Relaxed structures from a DFT study of Ir(Me-amd)(CO) adsorbed on Ir(111)

They can include metastable forms and reference structures, such as a clean host or a free molecule. Learned potentials proposed many of the starting structures, and made any amorphous part.

A slab (C5H9Ir97N2O), relaxed in rev-vdW-DF2 with the first 64 atoms held:
114
Lattice="10.9144 0 0 -5.4572 9.4522 0 0 0 30" pbc="T T F"
Ir 1.364 0.788 6
Ir 4.093 0.788 6
Ir 6.822 0.788 6
Ir 9.55 0.788 6
Ir 0 3.151 6
Ir 2.729 3.151 6
Ir 5.457 3.151 6
Ir 8.186 3.151 6
Ir -1.364 5.514 6
Ir 1.364 5.514 6
Ir 4.093 5.514 6
Ir 6.822 5.514 6
Ir -2.729 7.877 6
Ir 0 7.877 6
Ir 2.729 7.877 6
Ir 5.457 7.877 6
Ir 0 0 8.228
Ir 2.729 0 8.228
Ir 5.457 0 8.228
Ir 8.186 0 8.228
Ir -1.364 2.363 8.228
Ir 1.364 2.363 8.228
Ir 4.093 2.363 8.228
Ir 6.822 2.363 8.228
Ir -2.729 4.726 8.228
Ir 0 4.726 8.228
Ir 2.729 4.726 8.228
Ir 5.457 4.726 8.228
Ir -4.093 7.089 8.228
Ir -1.364 7.089 8.228
Ir 1.364 7.089 8.228
Ir 4.093 7.089 8.228
Ir 0 1.575 10.456
Ir 2.729 1.575 10.456
Ir 5.457 1.575 10.456
Ir 8.186 1.575 10.456
Ir -1.364 3.938 10.456
Ir 1.364 3.938 10.456
Ir 4.093 3.938 10.456
Ir 6.822 3.938 10.456
Ir -2.729 6.301 10.456
Ir 0 6.301 10.456
Ir 2.729 6.301 10.456
Ir 5.457 6.301 10.456
Ir -4.093 8.665 10.456
Ir -1.364 8.665 10.456
Ir 1.364 8.665 10.456
Ir 4.093 8.665 10.456
Ir 1.364 0.788 12.684
Ir 4.093 0.788 12.684
Ir 6.822 0.788 12.684
Ir 9.55 0.788 12.684
Ir 0 3.151 12.684
Ir 2.729 3.151 12.684
Ir 5.457 3.151 12.684
Ir 8.186 3.151 12.684
Ir -1.364 5.514 12.684
Ir 1.364 5.514 12.684
Ir 4.093 5.514 12.684
Ir 6.822 5.514 12.684
Ir -2.729 7.877 12.684
Ir 0 7.877 12.684
Ir 2.729 7.877 12.684
Ir 5.457 7.877 12.684
Ir 0.008 0.006 14.929
Ir 8.198 0.002 14.89
Ir -1.333 2.346 14.936
Ir 1.364 2.349 14.93
Ir 4.087 2.352 14.902
Ir 6.829 2.362 14.894
Ir 0.006 4.716 14.897
Ir 2.723 4.714 14.904
Ir 5.446 4.717 14.91
Ir 8.186 4.724 14.89
Ir -4.092 7.111 14.922
Ir -1.368 7.09 14.888
Ir 1.369 7.088 14.889
Ir 4.101 7.089 14.895
Ir -2.746 9.447 14.931
Ir 0.007 9.448 14.889
Ir 2.869 1.498 17.081
Ir 5.507 1.566 17.078
Ir 8.186 1.566 17.078
Ir 4.093 3.926 17.116
Ir 6.832 3.932 17.08
Ir -1.377 3.959 17.068
Ir 1.345 4.065 17.089
Ir -2.716 6.279 17.064
Ir -0.001 6.317 17.074
Ir 2.75 6.313 17.082
Ir 5.451 6.28 17.072
Ir -1.323 8.637 17.07
Ir 4.068 8.646 17.07
Ir 1.38 8.657 17.077
Ir -4.086 8.645 17.213
Ir -0.007 1.562 17.262
Ir 1.806 2.587 19.075
N -4.232 8.725 19.284
N 0.104 1.362 19.391
H -2.808 7.19 19.393
H -1.143 3.036 19.62
C 0.542 0.156 19.975
C -3.606 7.613 20.019
H 8.997 1.494 20.056
C -0.98 2.073 20.117
H 6.576 6.814 20.22
C 2.94 3.186 20.393
H -3.147 7.962 20.956
H -0.707 2.256 21.166
O 3.675 3.576 21.212
C -5.278 9.388 21.418
H 4.542 9.411 21.525
H 5.981 8.422 21.787
H 0.594 0.728 22.059

A slab (C5H9Ir97N2O), relaxed in rev-vdW-DF2 with the first 64 atoms held:
114
Lattice="10.9144 0 0 -5.4572 9.4522 0 0 0 30" pbc="T T F"
Ir 1.364 0.788 6
Ir 4.093 0.788 6
Ir 6.822 0.788 6
Ir 9.55 0.788 6
Ir 0 3.151 6
Ir 2.729 3.151 6
Ir 5.457 3.151 6
Ir 8.186 3.151 6
Ir -1.364 5.514 6
Ir 1.364 5.514 6
Ir 4.093 5.514 6
Ir 6.822 5.514 6
Ir -2.729 7.877 6
Ir 0 7.877 6
Ir 2.729 7.877 6
Ir 5.457 7.877 6
Ir 0 0 8.228
Ir 2.729 0 8.228
Ir 5.457 0 8.228
Ir 8.186 0 8.228
Ir -1.364 2.363 8.228
Ir 1.364 2.363 8.228
Ir 4.093 2.363 8.228
Ir 6.822 2.363 8.228
Ir -2.729 4.726 8.228
Ir 0 4.726 8.228
Ir 2.729 4.726 8.228
Ir 5.457 4.726 8.228
Ir -4.093 7.089 8.228
Ir -1.364 7.089 8.228
Ir 1.364 7.089 8.228
Ir 4.093 7.089 8.228
Ir 0 1.575 10.456
Ir 2.729 1.575 10.456
Ir 5.457 1.575 10.456
Ir 8.186 1.575 10.456
Ir -1.364 3.938 10.456
Ir 1.364 3.938 10.456
Ir 4.093 3.938 10.456
Ir 6.822 3.938 10.456
Ir -2.729 6.301 10.456
Ir 0 6.301 10.456
Ir 2.729 6.301 10.456
Ir 5.457 6.301 10.456
Ir -4.093 8.665 10.456
Ir -1.364 8.665 10.456
Ir 1.364 8.665 10.456
Ir 4.093 8.665 10.456
Ir 1.364 0.788 12.684
Ir 4.093 0.788 12.684
Ir 6.822 0.788 12.684
Ir 9.55 0.788 12.684
Ir 0 3.151 12.684
Ir 2.729 3.151 12.684
Ir 5.457 3.151 12.684
Ir 8.186 3.151 12.684
Ir -1.364 5.514 12.684
Ir 1.364 5.514 12.684
Ir 4.093 5.514 12.684
Ir 6.822 5.514 12.684
Ir -2.729 7.877 12.684
Ir 0 7.877 12.684
Ir 2.729 7.877 12.684
Ir 5.457 7.877 12.684
Ir 8.193 0.037 14.945
Ir 1.368 2.356 14.893
Ir 4.098 2.357 14.889
Ir 6.825 2.364 14.888
Ir 9.548 2.36 14.901
Ir -0.007 4.714 14.898
Ir 2.736 4.728 14.884
Ir 5.467 4.737 14.918
Ir 8.184 4.715 14.901
Ir -4.086 7.077 14.933
Ir -1.387 7.065 14.935
Ir 1.373 7.092 14.889
Ir 4.118 7.082 14.927
Ir -2.728 9.436 14.891
Ir 0.007 9.442 14.895
Ir 5.455 9.444 14.897
Ir 0.051 1.543 17.077
Ir 5.433 1.525 17.076
Ir 2.747 1.56 17.081
Ir -1.249 3.919 17.092
Ir 1.392 3.933 17.067
Ir 4.074 3.917 17.06
Ir 6.732 3.875 17.055
Ir 0.038 6.29 17.069
Ir 2.723 6.29 17.064
Ir 1.363 8.65 17.082
Ir -4.077 8.681 17.083
Ir -1.356 8.654 17.079
Ir 4.112 8.667 17.082
Ir -2.713 6.277 17.192
Ir 5.476 6.286 17.214
Ir 8.204 1.561 17.375
Ir 8.145 3.669 19.079
N -2.894 5.786 19.337
N 5.676 6.243 19.287
C 8.238 1.695 19.392
H 3.716 6.977 19.441
H -0.835 6.149 19.588
C 6.758 5.953 19.964
C 4.426 6.402 20.05
C -1.772 6.391 20.108
H -1.887 7.487 20.126
O 8.31 0.991 20.348
H 3.978 5.415 20.256
H 4.592 6.948 20.989
H -1.712 6.006 21.136
C 6.697 5.757 21.46
H 5.791 5.207 21.739
H 7.559 5.183 21.815
H 6.684 6.723 21.992

A slab (C5H9Ir97N2O), relaxed in rev-vdW-DF2 with the first 64 atoms held:
114
Lattice="10.9144 0 0 -5.4572 9.4522 0 0 0 30" pbc="T T F"
Ir 1.364 0.788 6
Ir 4.093 0.788 6
Ir 6.822 0.788 6
Ir 9.55 0.788 6
Ir 0 3.151 6
Ir 2.729 3.151 6
Ir 5.457 3.151 6
Ir 8.186 3.151 6
Ir -1.364 5.514 6
Ir 1.364 5.514 6
Ir 4.093 5.514 6
Ir 6.822 5.514 6
Ir -2.729 7.877 6
Ir 0 7.877 6
Ir 2.729 7.877 6
Ir 5.457 7.877 6
Ir 0 0 8.228
Ir 2.729 0 8.228
Ir 5.457 0 8.228
Ir 8.186 0 8.228
Ir -1.364 2.363 8.228
Ir 1.364 2.363 8.228
Ir 4.093 2.363 8.228
Ir 6.822 2.363 8.228
Ir -2.729 4.726 8.228
Ir 0 4.726 8.228
Ir 2.729 4.726 8.228
Ir 5.457 4.726 8.228
Ir -4.093 7.089 8.228
Ir -1.364 7.089 8.228
Ir 1.364 7.089 8.228
Ir 4.093 7.089 8.228
Ir 0 1.575 10.456
Ir 2.729 1.575 10.456
Ir 5.457 1.575 10.456
Ir 8.186 1.575 10.456
Ir -1.364 3.938 10.456
Ir 1.364 3.938 10.456
Ir 4.093 3.938 10.456
Ir 6.822 3.938 10.456
Ir -2.729 6.301 10.456
Ir 0 6.301 10.456
Ir 2.729 6.301 10.456
Ir 5.457 6.301 10.456
Ir -4.093 8.665 10.456
Ir -1.364 8.665 10.456
Ir 1.364 8.665 10.456
Ir 4.093 8.665 10.456
Ir 1.364 0.788 12.684
Ir 4.093 0.788 12.684
Ir 6.822 0.788 12.684
Ir 9.55 0.788 12.684
Ir 0 3.151 12.684
Ir 2.729 3.151 12.684
Ir 5.457 3.151 12.684
Ir 8.186 3.151 12.684
Ir -1.364 5.514 12.684
Ir 1.364 5.514 12.684
Ir 4.093 5.514 12.684
Ir 6.822 5.514 12.684
Ir -2.729 7.877 12.684
Ir 0 7.877 12.684
Ir 2.729 7.877 12.684
Ir 5.457 7.877 12.684
Ir 1.368 2.355 14.892
Ir 4.09 2.352 14.901
Ir 6.811 2.353 14.909
Ir 9.549 2.36 14.892
Ir -2.729 4.744 14.918
Ir -0.005 4.728 14.886
Ir 2.733 4.726 14.889
Ir 5.465 4.727 14.895
Ir -4.084 7.096 14.933
Ir -1.383 7.084 14.934
Ir 1.371 7.086 14.89
Ir 4.107 7.091 14.891
Ir -5.423 9.435 14.939
Ir -2.727 9.441 14.93
Ir -0.004 9.442 14.902
Ir 2.737 9.45 14.895
Ir -0.01 1.595 17.07
Ir 5.449 1.56 17.124
Ir 8.194 1.567 17.081
Ir 2.706 1.715 17.078
Ir -1.35 3.914 17.062
Ir 6.811 3.915 17.07
Ir 1.36 3.958 17.073
Ir 4.114 3.953 17.082
Ir 0.04 6.274 17.072
Ir 2.745 6.295 17.076
Ir 5.435 6.286 17.072
Ir -1.224 8.585 17.08
Ir 1.415 8.656 17.08
Ir 4.097 8.657 17.078
Ir -2.722 6.278 17.21
Ir -4.088 8.648 17.275
Ir 3.186 0.273 19.07
N -2.814 6.361 19.284
H -2.078 4.395 19.356
N -3.918 8.468 19.395
H 0.087 0.515 19.647
C -2.167 5.265 20.021
C -3.308 7.343 19.998
H 4.994 8.324 20.075
C -5.077 9.031 20.136
H -1.15 5.561 20.33
C 4.279 0.859 20.43
H -2.758 4.962 20.896
H -4.833 9.239 21.186
O 4.986 1.238 21.279
C -3.229 7.327 21.504
H -2.27 6.911 21.834
H 6.88 6.711 21.937
H -3.305 8.339 21.911

A slab (C5H9Ir97N2O), relaxed in rev-vdW-DF2 with the first 64 atoms held:
114
Lattice="10.9144 0 0 -5.4572 9.4522 0 0 0 30" pbc="T T F"
Ir 1.364 0.788 6
Ir 4.093 0.788 6
Ir 6.822 0.788 6
Ir 9.55 0.788 6
Ir 0 3.151 6
Ir 2.729 3.151 6
Ir 5.457 3.151 6
Ir 8.186 3.151 6
Ir -1.364 5.514 6
Ir 1.364 5.514 6
Ir 4.093 5.514 6
Ir 6.822 5.514 6
Ir -2.729 7.877 6
Ir 0 7.877 6
Ir 2.729 7.877 6
Ir 5.457 7.877 6
Ir 0 0 8.228
Ir 2.729 0 8.228
Ir 5.457 0 8.228
Ir 8.186 0 8.228
Ir -1.364 2.363 8.228
Ir 1.364 2.363 8.228
Ir 4.093 2.363 8.228
Ir 6.822 2.363 8.228
Ir -2.729 4.726 8.228
Ir 0 4.726 8.228
Ir 2.729 4.726 8.228
Ir 5.457 4.726 8.228
Ir -4.093 7.089 8.228
Ir -1.364 7.089 8.228
Ir 1.364 7.089 8.228
Ir 4.093 7.089 8.228
Ir 0 1.575 10.456
Ir 2.729 1.575 10.456
Ir 5.457 1.575 10.456
Ir 8.186 1.575 10.456
Ir -1.364 3.938 10.456
Ir 1.364 3.938 10.456
Ir 4.093 3.938 10.456
Ir 6.822 3.938 10.456
Ir -2.729 6.301 10.456
Ir 0 6.301 10.456
Ir 2.729 6.301 10.456
Ir 5.457 6.301 10.456
Ir -4.093 8.665 10.456
Ir -1.364 8.665 10.456
Ir 1.364 8.665 10.456
Ir 4.093 8.665 10.456
Ir 1.364 0.788 12.684
Ir 4.093 0.788 12.684
Ir 6.822 0.788 12.684
Ir 9.55 0.788 12.684
Ir 0 3.151 12.684
Ir 2.729 3.151 12.684
Ir 5.457 3.151 12.684
Ir 8.186 3.151 12.684
Ir -1.364 5.514 12.684
Ir 1.364 5.514 12.684
Ir 4.093 5.514 12.684
Ir 6.822 5.514 12.684
Ir -2.729 7.877 12.684
Ir 0 7.877 12.684
Ir 2.729 7.877 12.684
Ir 5.457 7.877 12.684
Ir 8.191 0 14.9
Ir -1.358 2.385 14.934
Ir 1.358 2.36 14.889
Ir 4.098 2.359 14.888
Ir 6.837 2.367 14.898
Ir -2.704 4.713 14.925
Ir 0.01 4.719 14.885
Ir 2.724 4.729 14.922
Ir 5.46 4.725 14.906
Ir -1.363 7.073 14.892
Ir 1.363 7.079 14.914
Ir 4.062 7.066 14.941
Ir 6.819 7.08 14.892
Ir -2.731 9.447 14.89
Ir 5.452 9.449 14.897
Ir 0.005 9.451 14.891
Ir 0.014 1.529 17.083
Ir 2.744 1.547 17.073
Ir 5.474 1.566 17.08
Ir 8.19 1.572 17.085
Ir 1.447 3.834 17.098
Ir 4.132 3.902 17.071
Ir 6.831 3.925 17.088
Ir -2.748 6.322 17.072
Ir 5.48 6.294 17.085
Ir -0.03 6.375 17.053
Ir -4.085 8.655 17.077
Ir -1.363 8.674 17.07
Ir 1.368 8.691 17.077
Ir 4.108 8.668 17.083
Ir 2.752 6.309 17.238
Ir -1.343 3.938 17.333
Ir 0.448 4.993 19.097
N 2.361 5.97 19.338
C -1.33 4.155 19.381
H 3.704 4.364 19.585
H 3.476 8.31 20.026
C 3.435 5.298 20.102
C 1.77 7.033 20.099
H 4.334 5.935 20.151
H -1.066 7.982 20.183
O -2.044 3.861 20.285
H 1.949 9.16 20.343
N 0.549 6.684 20.36
C 2.514 8.24 20.553
C -0.452 7.526 20.981
H 3.083 5.062 21.121
H -1.108 6.903 21.603
H 2.701 8.192 21.64
H -0.001 8.322 21.59

A slab (C5H9Ir97N2O), relaxed in rev-vdW-DF2 with the first 64 atoms held:
114
Lattice="10.9144 0 0 -5.4572 9.4522 0 0 0 30" pbc="T T F"
Ir 1.364 0.788 6
Ir 4.093 0.788 6
Ir 6.822 0.788 6
Ir 9.55 0.788 6
Ir 0 3.151 6
Ir 2.729 3.151 6
Ir 5.457 3.151 6
Ir 8.186 3.151 6
Ir -1.364 5.514 6
Ir 1.364 5.514 6
Ir 4.093 5.514 6
Ir 6.822 5.514 6
Ir -2.729 7.877 6
Ir 0 7.877 6
Ir 2.729 7.877 6
Ir 5.457 7.877 6
Ir 0 0 8.228
Ir 2.729 0 8.228
Ir 5.457 0 8.228
Ir 8.186 0 8.228
Ir -1.364 2.363 8.228
Ir 1.364 2.363 8.228
Ir 4.093 2.363 8.228
Ir 6.822 2.363 8.228
Ir -2.729 4.726 8.228
Ir 0 4.726 8.228
Ir 2.729 4.726 8.228
Ir 5.457 4.726 8.228
Ir -4.093 7.089 8.228
Ir -1.364 7.089 8.228
Ir 1.364 7.089 8.228
Ir 4.093 7.089 8.228
Ir 0 1.575 10.456
Ir 2.729 1.575 10.456
Ir 5.457 1.575 10.456
Ir 8.186 1.575 10.456
Ir -1.364 3.938 10.456
Ir 1.364 3.938 10.456
Ir 4.093 3.938 10.456
Ir 6.822 3.938 10.456
Ir -2.729 6.301 10.456
Ir 0 6.301 10.456
Ir 2.729 6.301 10.456
Ir 5.457 6.301 10.456
Ir -4.093 8.665 10.456
Ir -1.364 8.665 10.456
Ir 1.364 8.665 10.456
Ir 4.093 8.665 10.456
Ir 1.364 0.788 12.684
Ir 4.093 0.788 12.684
Ir 6.822 0.788 12.684
Ir 9.55 0.788 12.684
Ir 0 3.151 12.684
Ir 2.729 3.151 12.684
Ir 5.457 3.151 12.684
Ir 8.186 3.151 12.684
Ir -1.364 5.514 12.684
Ir 1.364 5.514 12.684
Ir 4.093 5.514 12.684
Ir 6.822 5.514 12.684
Ir -2.729 7.877 12.684
Ir 0 7.877 12.684
Ir 2.729 7.877 12.684
Ir 5.457 7.877 12.684
Ir 0.002 0 14.901
Ir 2.748 0.002 14.909
Ir 5.47 0 14.901
Ir 8.18 0.006 14.895
Ir 6.808 2.347 14.932
Ir 1.373 2.36 14.895
Ir 4.112 2.353 14.919
Ir 9.546 2.36 14.897
Ir 0.004 4.735 14.896
Ir 2.732 4.724 14.906
Ir 5.462 4.717 14.897
Ir 8.186 4.723 14.901
Ir -4.088 7.088 14.894
Ir -1.353 7.104 14.916
Ir 1.368 7.102 14.905
Ir 4.099 7.088 14.893
Ir 0.009 1.577 17.081
Ir 2.7 1.589 17.074
Ir 8.229 1.579 17.079
Ir -1.353 3.932 17.084
Ir 1.369 3.935 17.083
Ir 4.099 3.953 17.08
Ir 6.836 3.954 17.081
Ir -2.725 6.29 17.084
Ir 0.011 6.274 17.076
Ir 2.751 6.29 17.083
Ir 5.474 6.296 17.082
Ir -1.41 8.644 17.102
Ir -4.096 8.656 17.078
Ir 4.109 8.662 17.082
Ir 1.465 8.619 17.159
Ir 5.458 1.594 17.274
Ir -0.056 9.107 19.184
C 5.523 1.636 19.286
H -3.497 9.095 19.878
H 1.891 6.595 20.105
O 5.62 2.414 20.178
H 0.504 5.488 20.199
N 0.077 7.556 20.448
C 0.943 6.409 20.625
N -1.558 8.936 20.692
H 2.551 1.067 20.773
C -2.911 9.42 20.763
C -1.129 7.736 21.041
H -2.327 5.984 21.157
H 1.158 6.247 21.695
H -3.422 9.06 21.671
C -1.844 6.705 21.84
H -1.145 6.143 22.474
H -2.622 7.152 22.471
